Relaxed surfaces of Ag2S10Be9 (P-4m2)

Miller indices refer to the conventional cell with roughly a = 3.5 Å, c = 25.8 Å. A slab's termination, or an adsorbate's site, needn't be the most stable one. Unless it was free, the lattice is the bulk crystal's, which may come from another functional.

A (1 1 10) slab (12 Ag, 54 Be and 60 S atoms), relaxed in r2SCAN with the first 42 atoms held:
126
Lattice="4.9144 0 0 0 35.6769 0 0 0 24.3128" pbc="T T F"
Be 0 11.31 10.799
S 3.686 13.056 10.763
Be 0 7.862 10.913
S 3.686 9.585 10.855
Ag 1.229 16.736 10.87
Be 0 4.418 11.031
S 3.686 6.141 10.972
Be 0 0.974 11.148
S 3.686 2.696 11.09
S 3.686 34.929 11.207
S 3.686 31.485 11.324
Be 0 33.207 11.266
S 3.686 28.041 11.442
Be 0 29.763 11.383
Be 0 26.319 11.5
Be 0 22.875 11.618
S 3.686 24.597 11.559
Ag 1.229 14.001 11.661
Be 0 19.427 11.732
S 3.686 21.152 11.676
S 3.686 17.682 11.768
S 1.229 11.363 12.544
S 1.229 7.893 12.637
Be 2.457 9.618 12.581
Be 2.457 6.17 12.695
Ag 3.686 15.044 12.652
Be 2.457 2.726 12.812
S 1.229 4.448 12.754
S 1.229 1.004 12.871
Be 2.457 34.959 12.93
Be 2.457 31.515 13.047
S 1.229 33.237 12.989
S 1.229 29.793 13.106
S 1.229 26.348 13.223
Be 2.457 28.07 13.164
S 1.229 22.904 13.341
Be 2.457 24.626 13.282
Ag 3.686 12.309 13.443
Be 2.457 21.183 13.4
S 1.229 15.989 13.55
Be 2.457 17.735 13.514
S 1.229 19.46 13.458
S 4.371 16.454 6.772
Ag 1.956 16.62 6.833
S 3.765 12.97 7.232
S 3.68 9.499 7.348
S 3.66 6.044 7.468
Ag 1.073 20.827 7.547
S 3.655 2.595 7.583
Be 4.817 14.642 7.657
S 3.654 34.831 7.7
Be 4.66 11.227 7.751
S 3.652 31.398 7.816
Be 4.615 7.786 7.869
S 3.643 27.978 7.932
Be 4.606 4.336 7.985
S 3.525 21.151 8.018
S 3.591 24.591 8.035
Be 4.606 0.891 8.101
Be 4.606 33.13 8.219
Ag 0.082 18.236 8.275
Be 4.605 29.702 8.339
Be 4.476 22.885 8.549
Be 4.589 26.287 8.464
Be 2.561 13.007 8.983
S 1.46 14.803 8.965
Be 2.49 9.549 9.084
S 1.286 11.282 9.073
Be 2.472 6.096 9.199
S 1.254 7.821 9.194
Be 2.472 2.649 9.315
S 1.246 4.371 9.31
S 1.245 0.927 9.428
Be 2.472 34.882 9.434
S 1.245 33.163 9.546
Be 2.473 31.443 9.553
Ag 3.647 16.155 9.664
Be 2.469 28.007 9.673
S 1.243 29.726 9.664
Be 2.432 24.56 9.792
S 1.23 26.292 9.782
Be 2.5 21.011 9.936
S 1.194 22.826 9.867
S 1.238 19.361 10.045
S 3.695 9.684 14.268
S 3.651 6.219 14.445
Be 0.043 8.034 14.377
S 3.687 2.753 14.53
Be 4.889 4.485 14.521
Be 0.012 1.038 14.64
Ag 1.189 12.89 14.649
S 3.7 34.995 14.649
S 3.702 31.559 14.767
Be 0.016 33.279 14.76
S 3.702 28.118 14.885
Be 0.015 29.84 14.879
S 3.703 24.674 15.003
Be 0.014 26.396 14.997
S 3.711 21.224 15.119
Be 0.015 22.949 15.114
S 3.743 17.762 15.239
Be 0.032 19.495 15.229
S 3.917 14.242 15.348
Be 0.104 16.038 15.33
Be 2.132 2.758 15.849
Be 2.018 6.159 15.763
Ag 2.54 10.809 16.037
Be 2.148 35.02 15.974
Be 2.149 31.591 16.094
Be 2.149 28.153 16.211
S 1.134 4.454 16.278
S 1.068 7.894 16.295
Be 2.149 24.709 16.328
S 1.186 1.067 16.381
Be 2.158 21.259 16.443
S 1.195 33.323 16.497
Be 2.203 17.818 16.562
S 1.197 29.89 16.613
Be 2.36 14.403 16.656
S 1.198 26.449 16.729
Ag 3.531 8.218 16.766
S 1.203 23.001 16.844
S 1.223 19.546 16.965
S 1.308 16.075 17.081
Ag 4.413 12.425 17.48
S 1.914 12.591 17.541

A (001) slab (2 Ag, 9 Be and 10 S atoms), relaxed in r2SCAN:
21
Lattice="3.475 0 0 0 3.475 0 0 0 38.8278" pbc="T T F"
Ag 1.738 0 7.474
S 0 1.738 8.457
Be 1.738 1.738 9.743
S 1.738 0 10.957
Be 0 0 12.166
S 0 1.738 13.373
Be 1.738 1.738 14.581
S 1.738 0 15.789
Be 0 0 16.997
S 0 1.738 18.205
Be 1.738 1.738 19.414
S 1.738 0 20.622
Be 0 0 21.831
S 0 1.738 23.039
Be 1.738 1.738 24.247
S 1.738 0 25.455
Be 0 0 26.662
S 0 1.738 27.871
Be 1.738 1.738 29.085
S 1.738 0 30.371
Ag 0 1.738 31.354

A (100) slab (6 Ag, 27 Be and 30 S atoms), relaxed in r2SCAN with the first 21 atoms held:
63
Lattice="3.475 0 0 0 25.8662 0 0 0 23.0875" pbc="T T F"
S 1.738 2.023 10.675
Be 0 5.685 10.675
S 1.738 6.892 10.675
Be 0 10.517 10.675
S 1.738 11.725 10.675
Be 0 15.349 10.675
S 1.738 16.557 10.675
Be 0 20.181 10.675
S 1.738 21.39 10.675
Ag 1.738 25.147 10.675
Ag 0 0.719 12.413
Be 1.738 3.264 12.413
S 0 4.476 12.413
Be 1.738 8.101 12.413
S 0 9.309 12.413
Be 1.738 12.933 12.413
S 0 14.141 12.413
Be 1.738 17.766 12.413
S 0 18.974 12.413
Be 1.738 22.602 12.413
S 0 23.843 12.413
S 1.738 11.759 7.146
S 1.738 16.592 7.145
S 1.738 21.341 7.085
S 1.738 1.92 7.178
S 1.738 6.921 7.151
Ag 1.738 25.27 7.265
Be 0 5.975 7.614
Be 0 10.82 7.604
Be 0 15.656 7.602
Be 0 20.438 7.572
Ag 0 0.873 8.837
Be 1.738 3.178 8.797
Be 1.738 22.566 8.796
S 0 23.797 8.765
S 0 4.436 8.943
Be 1.738 8.08 8.886
Be 1.738 12.916 8.893
Be 1.738 17.746 8.897
S 0 9.292 8.953
S 0 14.125 8.952
S 0 18.947 8.963
S 1.738 6.89 14.134
S 1.738 11.709 14.138
S 1.738 16.541 14.14
Ag 1.738 24.962 14.056
Be 0 5.693 14.177
Be 0 10.501 14.188
Be 0 15.331 14.192
Be 0 20.185 14.211
S 1.738 21.437 14.206
S 1.738 2.015 14.314
Be 1.738 3.667 15.504
Be 1.738 8.418 15.485
Be 1.738 13.24 15.484
Be 1.738 18.074 15.481
Ag 0 0.488 15.631
Be 1.738 22.927 15.661
S 0 9.349 15.947
S 0 14.176 15.944
S 0 19.012 15.947
S 0 4.594 15.977
S 0 23.835 16.278

A (101) slab (12 Ag, 54 Be and 60 S atoms), relaxed in r2SCAN with the first 46 atoms held:
126
Lattice="6.95 0 0 0 26.0986 0 0 0 24.7322" pbc="T T F"
S 0 13.784 10.536
S 3.475 13.784 10.536
S 1.738 1.542 10.644
S 5.213 1.542 10.644
Be 1.738 17.376 11.018
Be 5.213 17.376 11.018
Be 0 5.172 11.132
Be 3.475 5.172 11.132
S 0 18.573 11.179
S 3.475 18.573 11.179
S 1.738 6.368 11.292
S 5.213 6.368 11.292
Be 1.738 22.17 11.662
Be 5.213 22.17 11.662
Be 0 9.96 11.775
Be 3.475 9.96 11.775
S 0 23.399 11.827
S 3.475 23.399 11.827
S 1.738 11.158 11.936
S 5.213 11.158 11.936
Ag 0 0.019 12.192
Ag 3.475 0.019 12.192
Be 0 14.75 12.418
Be 3.475 14.75 12.418
Be 1.738 2.541 12.531
Be 5.213 2.541 12.531
S 1.738 15.947 12.579
S 5.213 15.947 12.579
S 0 3.742 12.693
S 3.475 3.742 12.693
Be 0 19.539 13.062
Be 3.475 19.539 13.062
Be 1.738 7.334 13.175
Be 5.213 7.334 13.175
S 1.738 20.737 13.223
S 5.213 20.737 13.223
S 0 8.532 13.336
S 3.475 8.532 13.336
Ag 1.738 24.46 13.723
Ag 5.213 24.46 13.723
Be 1.738 12.124 13.819
Be 5.213 12.124 13.819
S 0 13.321 13.98
S 3.475 13.321 13.98
S 1.738 1.08 14.088
S 5.213 1.08 14.088
S 1.738 1.852 7.202
S 0 19.099 7.66
S 3.475 19.099 7.66
S 1.738 6.846 7.799
S 5.213 6.86 7.795
Ag 0.325 26.085 7.773
Ag 3.15 26.085 7.773
Be 1.738 18.152 7.979
Be 5.213 18.152 7.979
S 3.5 23.699 7.982
S 6.925 23.699 7.982
Be 3.482 5.872 8.137
Be 6.943 5.872 8.137
S 1.738 11.668 8.436
S 5.213 11.668 8.436
Be 5.213 22.82 8.562
Be 1.738 22.867 8.571
Be 0 10.664 8.772
Be 3.475 10.664 8.772
Be 1.738 2.793 9.004
S 1.738 16.367 9.007
S 5.213 16.367 9.007
S 0.021 4.144 9.218
S 3.454 4.144 9.218
Be 0 15.374 9.382
Be 3.475 15.374 9.382
Be 5.213 3.174 9.513
Be 0.003 20.007 9.593
Be 3.472 20.007 9.593
Be 1.738 7.775 9.689
Be 5.213 7.781 9.688
S 1.738 21.2 9.76
S 5.213 21.185 9.772
Ag 5.213 25.262 9.823
S 0.001 8.972 9.889
S 3.474 8.972 9.889
Ag 1.738 25.115 10.169
Be 1.738 12.539 10.344
Be 5.213 12.539 10.344
Be 3.491 4.7 14.617
Be 6.934 4.7 14.617
Be 1.738 16.865 14.561
Be 5.213 16.865 14.562
S 0 18.09 14.563
S 3.475 18.09 14.563
S 1.738 5.895 14.71
S 5.213 5.906 14.713
Be 1.738 21.605 15.235
Be 0 9.507 15.282
Be 3.475 9.507 15.282
Be 5.213 21.608 15.257
S 1.738 10.692 15.364
S 5.213 10.691 15.365
S 3.477 22.864 15.386
S 6.948 22.864 15.386
Be 1.738 2.573 15.656
Ag 0.157 0.16 15.857
Ag 3.318 0.16 15.857
Be 5.213 2.163 16.036
Be 0 14.43 15.981
Be 3.475 14.43 15.981
S 1.738 15.562 16.078
S 5.213 15.562 16.078
S 3.487 3.364 16.207
S 6.938 3.364 16.207
Be 0 19.342 16.165
Be 3.475 19.342 16.165
Be 1.738 7.238 16.258
Be 5.213 7.246 16.262
S 0.002 8.097 16.837
S 3.473 8.097 16.837
S 1.738 20.197 16.762
S 5.213 20.194 16.77
Ag 1.738 24.117 16.822
Ag 5.213 24.326 16.763
Be 1.738 12.095 16.892
Be 5.213 12.095 16.892
S 5.213 0.567 17.507
S 0 12.916 17.471
S 3.475 12.916 17.471
